Relaxed structures: amorphous Ge31As19Te28Se22

A learned potential made each cell by melting and quenching, and DFT then relaxed it at 0 K.

A cell of the glass, with its volume free (As18Ge30Se21Te27), relaxed in r2SCAN+rVV10:
96
Lattice="14.2358 0 0 0 14.2358 0 0 0 14.2358" pbc="T T T"
As 11.793 7.467 0.149
Ge 11.071 1.639 0.215
Se 6.783 10.481 0.398
As 0.884 6.942 0.477
Te 14.226 10.648 0.463
Ge 1.631 12.769 0.591
Ge 5.391 3.774 0.685
Te 0.301 4.435 0.99
Ge 8.46 8.944 1.165
Te 11.662 13.456 1.158
Ge 5.627 1.393 1.596
As 4.946 6.198 1.576
Se 3.671 12.028 1.559
Se 1.051 0.488 1.786
Ge 10.577 4.739 1.957
Te 8.123 1.027 2.194
Se 11.674 2.673 2.323
Ge 7.271 6.944 2.375
Te 8.103 4.461 2.641
Te 9.526 10.438 3.033
Ge 13.558 13.931 3.34
Ge 14.015 5.181 3.415
Se 2.772 3.156 3.498
Te 11.75 6.52 3.498
Ge 3.803 5.302 3.625
As 7.33 11.756 3.565
Ge 4.226 1.118 3.693
Ge 2.866 11.402 3.713
Se 4.011 9.286 3.879
Te 1.682 6.895 4.129
Te 0.289 11.393 4.095
Se 7.244 7.688 4.691
Ge 6.187 9.828 4.733
Se 6.212 2.226 4.758
Te 10.486 14.182 4.855
Se 13.846 3.386 4.993
Se 3.902 12.836 5.344
Ge 8.521 12.583 5.585
Se 4.635 5.55 5.96
Se 11.765 10.712 6.16
Te 9.919 3.987 6.266
Te 12.816 7.139 6.451
Ge 5.119 3.181 6.589
Ge 12.43 4.572 6.554
Ge 2.11 5.141 6.563
Ge 10.397 1.539 6.912
Te 2.616 2.251 6.93
As 9.457 10.744 6.942
Se 6.987 13.763 6.998
Se 6.161 10.165 7.124
Te 14.072 14.041 7.221
Ge 4.052 11.358 7.269
Se 2.308 9.704 7.386
Ge 12.258 12.28 7.887
Ge 8.843 0.227 8.245
Ge 12.437 1.461 8.377
Te 6.58 3.535 8.77
Te 13.419 3.812 8.833
As 9.981 12.303 8.853
Te 13.637 7.446 9.059
Te 2.491 5.988 9.176
As 5.521 8.309 9.357
Ge 3.045 8.555 9.372
As 11.325 8.551 9.439
Te 3.523 12.68 9.478
Se 13.655 11.387 9.622
As 4.749 0.873 9.709
Te 2.609 2.309 9.708
As 7.939 1.558 10.107
Se 9.803 3.044 10.459
Se 10.314 6.706 10.627
Ge 11.469 1.338 10.711
Se 8.427 10.1 10.653
As 6.066 10.303 10.716
Te 5.493 6.172 11.011
As 12.157 10.273 11.148
As 2.229 10.001 11.302
Se 10.393 13.699 11.668
As 13.959 14.02 11.703
Ge 8.896 8.106 11.917
Ge 5.157 1.791 12.145
Ge 14.222 9.419 12.28
Te 2.166 13.693 12.471
Te 13.122 2.208 12.61
As 13.61 7.084 12.745
Ge 5.701 9.219 12.902
Te 7.208 3.504 12.972
Te 2.916 6.55 13.039
As 6.913 7.086 12.968
Ge 12.34 12.469 12.96
Te 3.231 3.11 13.405
As 3.267 9.136 13.394
As 10.236 9.196 13.65
Ge 8.522 1.09 13.74
Te 5.638 13.995 13.713
Se 10.593 5.442 13.888

A cell of the glass, with its volume free (As20Ge32Se23Te29), relaxed in r2SCAN+rVV10:
104
Lattice="14.7155 0 0 0 14.7155 0 0 0 14.7155" pbc="T T T"
Ge 11.042 6.903 0.067
Te 3.285 10.277 0.088
Te 9.671 3.005 0.313
Te 3.589 6.833 0.327
Ge 5.849 13.16 0.254
Se 7.331 0.315 0.365
Te 4.716 2.749 0.535
Se 0.114 8.023 0.694
As 14.195 11.628 0.768
Ge 2.774 4.463 0.939
Ge 11.46 1.342 0.952
Se 6.883 11.148 1.087
As 12.332 5.063 1.191
Te 7.665 5.887 1.266
Te 10.76 13.533 1.283
As 0.167 0.692 1.376
As 9.225 7.93 1.394
Te 3.834 13.727 1.815
Ge 14.341 6.229 2.184
As 13.23 2.24 2.52
As 13.915 13.4 2.496
Ge 6.971 0.759 2.693
Ge 0.008 9.419 2.747
Te 2.746 9.883 2.757
As 5.792 2.975 2.869
Se 1.388 4.626 2.859
As 8.91 4.417 3.071
As 11.207 5.297 3.361
Ge 6.66 11.733 3.36
As 10.386 7.635 3.566
Se 9.062 0.849 3.832
As 5.459 13.858 3.828
Se 1.171 13.279 3.893
Se 3.834 2.294 4.119
Se 14.1 7.48 4.194
Se 8.919 11.791 4.215
Te 12.486 0.73 4.517
Te 12.617 10.844 4.808
Te 8.543 6.381 4.946
Te 5.686 9.784 4.891
Ge 8.234 13.924 5.532
Te 3.33 6.398 5.632
Ge 14.698 12.185 5.656
Ge 4.151 3.903 5.828
Se 14.076 4.922 5.986
Ge 8.241 9.986 5.99
As 14.573 1.136 6.062
As 6.563 4.038 6.217
Te 1.673 10.239 6.273
Ge 4.026 11.694 6.301
Te 10.661 13.929 6.914
As 7.034 1.737 7.038
Se 11.085 3.176 6.954
Ge 1.415 5.399 7.103
Ge 13.437 3.036 7.338
Ge 11.54 10.393 7.254
Te 10.815 7.868 7.529
As 14.247 13.826 7.52
Te 2.565 3.111 7.745
Se 5.102 0.797 8.097
Te 7.653 11.601 8.101
Te 2.047 13.789 8.225
Te 6.741 7.752 8.268
Ge 6.488 5.142 8.405
Ge 10.598 1.408 8.468
Se 4.476 10.859 8.675
As 10.111 11.982 8.658
Ge 4.086 8.309 8.756
Se 1.103 6.997 8.854
Ge 1.956 11.144 8.948
Ge 8.405 2.331 9.057
Te 13.491 10.205 9.115
Se 8.655 4.69 9.244
Ge 13.463 3.957 9.676
Ge 11.967 8.112 9.846
As 4.652 4.412 9.934
Ge 13.781 6.39 10.002
Ge 5.274 2.026 10.146
As 12.221 0.883 10.231
Te 0.917 2.937 10.623
Ge 13.88 12.373 10.831
Se 7.417 1.525 11.027
Ge 7.195 7.661 11.13
Te 11.555 3.195 11.312
Se 8.541 9.734 11.406
Te 4.449 8.555 11.525
As 3.457 13.745 11.615
Te 10.431 14.253 11.632
Se 3.83 1.398 11.922
Ge 10.492 8.444 11.857
Se 0.602 10.657 11.977
Se 5.669 4.742 12.131
Ge 1.577 4.991 12.146
As 11.684 12.013 12.13
Se 14.494 6.553 12.26
Te 5.641 12.521 12.462
Te 9.83 6.013 12.606
Ge 3.813 6.189 12.557
Se 2.019 14.038 13.535
Te 12.239 9.002 13.743
Te 13.434 0.753 13.848
Ge 1.348 11.756 13.941
Se 1.229 3.636 14.063
Ge 12.563 12.926 14.21

A cell of the glass, with its volume free (As18Ge30Se21Te27), relaxed in r2SCAN+rVV10:
96
Lattice="14.0645 0 0 0 14.0645 0 0 0 14.0645" pbc="T T T"
Se 0.402 8.683 0.128
Se 4.811 12.563 0.067
Ge 7.177 12.378 0.233
Ge 8.584 9.149 0.401
Ge 11.922 10.938 0.435
As 4.3 4.451 0.568
Se 10.925 8.757 0.828
Ge 11.921 1.114 0.918
Se 2.989 1.527 1.09
Ge 13.392 3.192 1.086
Se 12.57 5.47 1.108
Ge 13.866 12.385 1.416
Se 10.285 12.342 1.595
Te 5.917 6.333 1.894
Se 6.936 2.11 1.95
Te 2.138 11.458 2.242
Ge 0.883 9.186 2.468
As 7.896 12.206 2.613
Ge 7.492 9.719 2.689
Ge 4.71 1.439 2.927
Se 10.26 3.101 2.858
Se 0.275 3.229 3.301
Te 1.881 6.873 3.261
Se 13.1 13.571 3.358
Te 4.995 10.118 3.526
Ge 4.369 7.612 3.602
Te 12.558 9.45 3.795
Ge 11.259 12.063 3.937
Te 3.928 3.763 4.02
As 9.807 1.075 4.157
Ge 6.411 4.795 4.214
Ge 12.179 3.407 4.304
Te 8.876 8.486 4.538
Te 5.881 13.414 4.473
As 11.644 5.744 4.878
As 7.912 2.12 5.418
Te 1.898 13.806 5.616
As 11.601 1.617 5.872
Te 5.223 6.748 5.908
Te 2.309 9.588 5.979
Te 8.048 12.061 6.097
Ge 13.769 9.671 6.301
Te 13.641 6.411 6.485
Ge 3.618 11.888 6.561
As 4.607 1.847 6.715
Ge 9.794 3.025 6.789
Te 1.141 3.36 6.819
As 10.148 5.479 6.865
Ge 7.579 8.002 6.889
Te 13.213 12.324 6.877
Ge 7.757 0.428 7.225
As 2.42 1.245 7.709
As 2.677 5.127 8.006
Te 6.764 10.414 7.979
As 5.544 0.065 8.215
Te 5.107 3.962 8.216
Te 10.864 11.749 8.274
As 12.091 5.346 8.389
Se 13.369 8.974 8.824
Se 2.699 11.722 8.945
Te 9.198 1.736 9.003
Ge 0.374 12.298 9.255
Ge 11.715 7.438 9.687
Se 9.656 8.655 9.673
Te 13.655 0.641 9.809
Se 1.785 4.429 10.13
As 5.918 1.495 10.191
Se 6.142 7.889 10.303
Ge 11.161 13.716 10.275
Se 8.97 4.951 10.518
Te 2.489 8.156 10.722
Ge 13.9 10.456 10.872
Ge 8.311 7.198 10.994
Te 7.351 13.395 10.95
Ge 4.069 12.156 11.134
Te 3.457 0.965 11.18
Te 13.162 3.685 11.635
Ge 2.912 5.807 11.742
Se 12.502 7.434 11.917
Ge 5.577 9.8 11.903
Te 11.577 11.341 11.905
Te 5.269 4.823 12.175
Se 1.938 11.642 12.444
Te 11.03 2.022 12.502
As 7.889 10.659 12.681
Ge 9.33 4.371 12.958
Ge 11.632 5.461 12.969
Ge 2.415 9.361 13.017
As 8.276 0.25 13.227
As 1.157 3.12 13.439
Se 8.117 7.009 13.416
Ge 4.58 0.81 13.555
As 6.699 2.118 13.642
Se 13.875 14.028 13.803
As 2.011 5.433 14.013
Se 4.495 8.876 13.997

A cell of the glass, with its volume free (As20Ge32Se23Te29), relaxed in r2SCAN+rVV10:
104
Lattice="14.629 0 0 0 14.629 0 0 0 14.629" pbc="T T T"
Se 7.812 7.693 0.079
Te 4.605 5.728 0.17
Se 13.882 10.882 0.389
Se 3.117 0.744 0.573
Se 9.66 10.683 0.636
Te 11.659 4.352 0.846
Ge 5.832 11.466 0.933
Se 6.643 13.71 0.928
Ge 9.979 8.3 0.96
As 7.013 5.671 1.14
Ge 3.317 8.756 1.098
Te 13.639 0.243 1.222
Ge 11.382 1.782 1.408
Ge 13.356 8.824 1.446
Te 3.289 11.477 1.363
Ge 1.212 1.876 1.514
Te 0.914 7.38 1.886
As 7.2 9.915 2.383
As 9.583 13.786 2.71
Te 5.993 2.225 2.997
As 5.923 14.214 3.173
Se 13.757 4.053 3.334
Se 9.982 7.903 3.314
Te 5.111 8.41 3.308
Se 0.238 11.753 3.34
Ge 13.112 13.334 3.426
Se 10.611 1.176 3.558
Te 3.245 4.995 3.568
Se 11.096 12.089 3.562
Ge 1.382 3.164 3.669
Ge 12.314 8.314 3.697
Ge 14.022 6.385 3.937
Te 8.85 4.488 4.248
As 7.946 13.744 4.566
Te 7.623 11.159 4.705
Te 1.624 9.255 5.305
Te 3.099 13.796 5.262
Ge 4.146 9.758 5.415
Ge 0.709 12.72 5.479
Se 13.549 14.338 5.516
As 5.526 2.336 5.576
Se 12.553 9.625 5.608
As 4.722 4.711 5.714
As 10.887 5.154 5.704
Se 1.379 2.307 5.847
Se 0.321 6.206 6.111
Ge 7.798 3.119 6.206
As 11.851 2.955 6.299
Ge 14.255 3.898 6.493
As 4.519 12.023 6.544
Te 5.457 8.018 6.925
Te 9.43 1.342 7.067
As 0.752 10.902 7.143
As 3.176 4.322 7.703
Ge 9.569 5.699 7.73
Ge 12.12 8.18 7.711
Te 9.36 8.276 7.651
Se 7.399 4.762 7.915
Te 6.193 14.338 7.979
Te 9.236 12.206 8.116
As 2.705 11.875 8.231
Ge 12.088 3.37 8.703
Se 4.759 2.906 8.875
As 2.029 7.857 8.89
As 4.003 6.315 9.039
Te 0.029 3.679 9.07
Se 12.477 10.227 9.143
Ge 3.775 0.546 9.16
Te 5.879 9.596 9.188
Ge 3.296 9.873 9.536
As 7.221 12.742 9.623
Se 10.83 5.14 9.67
Se 12.775 14.044 9.697
Ge 11.551 1.4 10.019
Ge 10.369 10.801 10.017
Te 9.041 1.355 10.737
Te 9.025 8.743 10.953
Ge 1.416 7.278 11.223
Te 0.405 11.585 11.167
Te 3.01 5.193 11.379
Te 1.309 0.81 11.52
Te 7.03 5.337 11.537
Te 13.678 6.354 11.581
Te 4.962 14.569 11.633
As 2.866 10.803 11.809
Se 10.375 12.163 11.988
Se 12.606 2.198 12.122
Ge 5.274 2.751 12.121
Ge 13.474 14.268 12.132
Ge 12.226 8.499 12.273
Ge 4.997 6.91 12.38
Ge 10.293 2.157 12.826
Ge 14.319 9.74 12.93
As 2.046 8.829 13.02
Ge 8.911 10.52 12.958
Te 6.292 10.917 13.04
Ge 2.723 13.682 13.078
Ge 2.789 2.378 13.253
As 10.14 4.525 13.346
Ge 7.745 4.347 13.839
Se 6.823 2.16 13.937
Se 10.021 0.545 14.544
Te 0.851 3.784 14.455
As 12.001 7.395 14.577

A cell of the glass, with its volume free (As18Ge30Se21Te27), relaxed in r2SCAN+rVV10:
96
Lattice="14.2986 0 0 0 14.2986 0 0 0 14.2986" pbc="T T T"
Se 11.298 7.417 0.195
Te 7.04 6.503 0.499
Ge 5.943 12.923 0.484
As 2.98 1.19 0.732
Se 13.329 0.015 0.777
As 1.652 3.286 0.769
Se 6.697 0.832 0.963
Te 3.785 4.75 1.255
Se 7.53 11.444 1.558
As 3.698 12.438 1.556
Se 9.55 3.069 1.71
Ge 12.027 3.006 1.786
Te 12.135 11.204 1.801
Ge 11.278 8.78 2.139
Te 4.419 10.053 2.39
Ge 7.001 4.817 2.585
Te 0.949 7.453 2.551
Se 10.015 13.923 2.945
Te 0.703 3.334 3.22
As 6.071 0.327 3.276
Te 8.961 8.592 3.316
Ge 7.877 12.913 3.408
Ge 9.162 5.969 3.572
Ge 12.888 7.696 3.57
Ge 9.398 1.778 3.675
Te 11.804 5.283 3.679
Ge 2.15 9.519 3.676
Te 5.59 6.841 3.811
Se 0.792 11.496 3.783
Se 2.599 0.139 4.242
Se 7.195 2 4.555
Ge 12.668 0.594 4.769
As 2.761 3.984 4.762
Se 12.518 9.167 5.345
Te 7.939 11.323 5.439
Se 10.795 2.197 5.615
Ge 1.935 12.583 5.59
Se 11.709 12.806 5.774
Ge 2.565 1.793 5.931
Se 8.519 5.156 5.969
As 5.409 13.789 6.109
Se 1.213 5.099 6.199
Ge 6.321 6.264 6.199
Te 2.442 8.846 6.195
Te 4.062 11.362 6.488
Te 0.105 1.506 6.977
Ge 13.877 8.385 7.15
Ge 9.392 0.426 7.226
As 7.406 13.113 7.252
Se 4.979 4.707 7.409
Te 6.696 8.488 7.468
As 9.339 8.53 7.528
Te 12.38 5.924 7.729
As 0.877 13.42 7.742
Te 4.27 1.123 7.819
Ge 12.879 12.553 7.81
Ge 9.86 6.129 7.862
Ge 2.771 5.641 8.029
Te 7.727 2.157 8.287
Se 13.121 10.32 8.597
Ge 2.612 8.017 9.031
Ge 11.134 14.081 9.147
Te 11.981 2.342 9.491
Te 8.855 11.291 9.731
Te 2.227 3.893 9.913
Ge 9.459 2.951 9.999
As 8.792 5.334 10.003
As 8.875 8.675 9.968
Te 2.609 10.987 10.329
As 4.579 7.369 10.43
Te 0.357 7.584 10.784
As 11.186 8.381 10.823
Te 10.859 5.857 11.475
Ge 3.285 5.609 11.593
Ge 10.804 0.277 11.672
Ge 0.604 10.117 11.741
Te 12.951 11.862 11.684
As 4.259 9.417 11.791
Se 0.512 1.007 11.937
Se 8.962 1.782 12.039
Ge 8.064 11.596 12.186
Se 6.037 12.798 12.377
Te 3.927 1.643 12.629
As 1.487 6.624 12.947
Te 7.101 4.393 13.044
Ge 10.379 9.019 13.043
Ge 12.721 1.255 13.062
Ge 4.536 4.14 13.136
Te 7.773 9.23 13.238
Se 9.734 12.976 13.412
Ge 11.39 11.186 13.642
As 2.592 12.103 13.611
Se 12.333 3.527 13.689
As 2.994 8.442 13.711
Ge 1.169 14.149 13.955
As 1.221 10.096 14.121

A cell of the glass, with its volume free (As20Ge32Se23Te29), relaxed in r2SCAN+rVV10:
104
Lattice="14.6469 0 0 0 14.6469 0 0 0 14.6469" pbc="T T T"
Ge 11.879 7.183 0.004
Te 7.885 7.911 0.018
Te 14.486 7.397 0.062
Te 12.939 10.983 0.072
Te 3.296 6.824 0.298
Ge 5.358 8.432 0.335
Te 11.616 0.313 0.394
Ge 7.695 4.938 0.563
Ge 13.96 1.409 0.665
Te 7.946 13.555 0.778
Ge 0.796 11.503 1.281
Se 5.43 4.115 1.363
As 4.144 11.408 1.465
Ge 12.227 12.867 1.839
As 8.41 1.311 1.878
As 11.095 3.566 1.851
Te 2.177 3.572 2.031
Se 11.702 8.04 2.224
Ge 5.944 12.865 2.305
Te 4.268 0.254 2.413
Ge 6.132 2.169 2.48
Se 0.719 9.415 2.628
Ge 14.554 2.591 2.779
Te 4.798 9.201 2.773
Se 13.038 4.517 2.916
Se 14.278 13.095 3.025
Te 8.952 4.69 3.095
As 10.468 11.539 3.061
Ge 10.076 7.022 3.609
Se 11.286 1.278 4.253
Ge 3.8 4.299 4.344
As 12.007 10.288 4.526
As 6.692 12.027 4.508
Te 5.671 6.405 4.71
Te 8.459 8.762 4.704
Ge 9.05 12.779 4.691
Se 5.925 2.766 4.816
Ge 0.59 10.004 4.871
Te 8.934 0.722 5.226
Ge 4.356 0.791 5.172
Ge 0.331 1.983 5.194
Se 11.364 6.376 5.506
As 13.683 11.797 5.601
Se 1.377 14.448 5.627
Se 0.145 7.827 5.815
Se 2.745 10.321 5.876
Se 6.095 13.8 5.994
Ge 12.677 1.652 6.161
Te 1.757 3.834 6.278
Ge 9.964 7.891 6.73
As 2.353 8.053 6.657
Ge 11.075 10.12 6.792
Te 9.154 11.815 7.123
Ge 6.235 6.813 7.173
Te 8.165 4.06 7.267
Se 12.031 3.563 7.408
Se 5.488 9.213 7.662
Te 12.431 14.197 7.697
Ge 2.022 0.162 7.903
Te 13.249 10.606 8.083
Se 4.23 1.128 8.18
Ge 8.446 6.485 8.206
Se 4.588 5.72 8.544
Te 2.096 12.367 8.852
Se 1.883 8.481 9.086
Ge 13.539 3.041 9.163
As 8.56 0.586 9.267
Ge 4.124 7.898 9.326
As 0.212 0.963 9.355
Se 6.036 12.169 9.452
Ge 7.963 2.921 9.593
Se 0.118 5.024 9.631
Ge 11.014 0.547 9.675
Ge 6.617 9.915 9.728
As 12.217 7.702 9.841
Te 9.182 9.917 9.995
Ge 3.975 1.453 10.538
As 8.153 6.208 10.708
Se 9.471 4.213 10.936
Se 12.179 2.198 10.987
Ge 10.075 7.709 11.103
As 1.66 2.116 11.192
Te 5.856 3.143 11.189
As 13.231 5.882 11.266
Se 5.358 8.556 11.253
Ge 2.117 12.976 11.373
Te 10.593 13.29 11.414
As 8.381 0.106 11.706
Ge 6.716 12.837 11.675
As 12.892 9.186 11.783
As 0.536 0.083 12.121
Ge 13.691 11.719 12.123
As 0.205 7.556 12.157
Te 4.398 14.082 12.352
Se 1.437 10.983 12.464
Te 2.739 5.556 12.563
As 10.812 8.87 13.167
Te 7.382 10.79 13.427
Te 14.203 3.409 13.67
Ge 2.216 3.03 13.83
As 4.811 10.581 13.841
Te 8.425 2.485 14.195
Te 10.793 4.898 14.195
Te 1.362 14.577 14.626
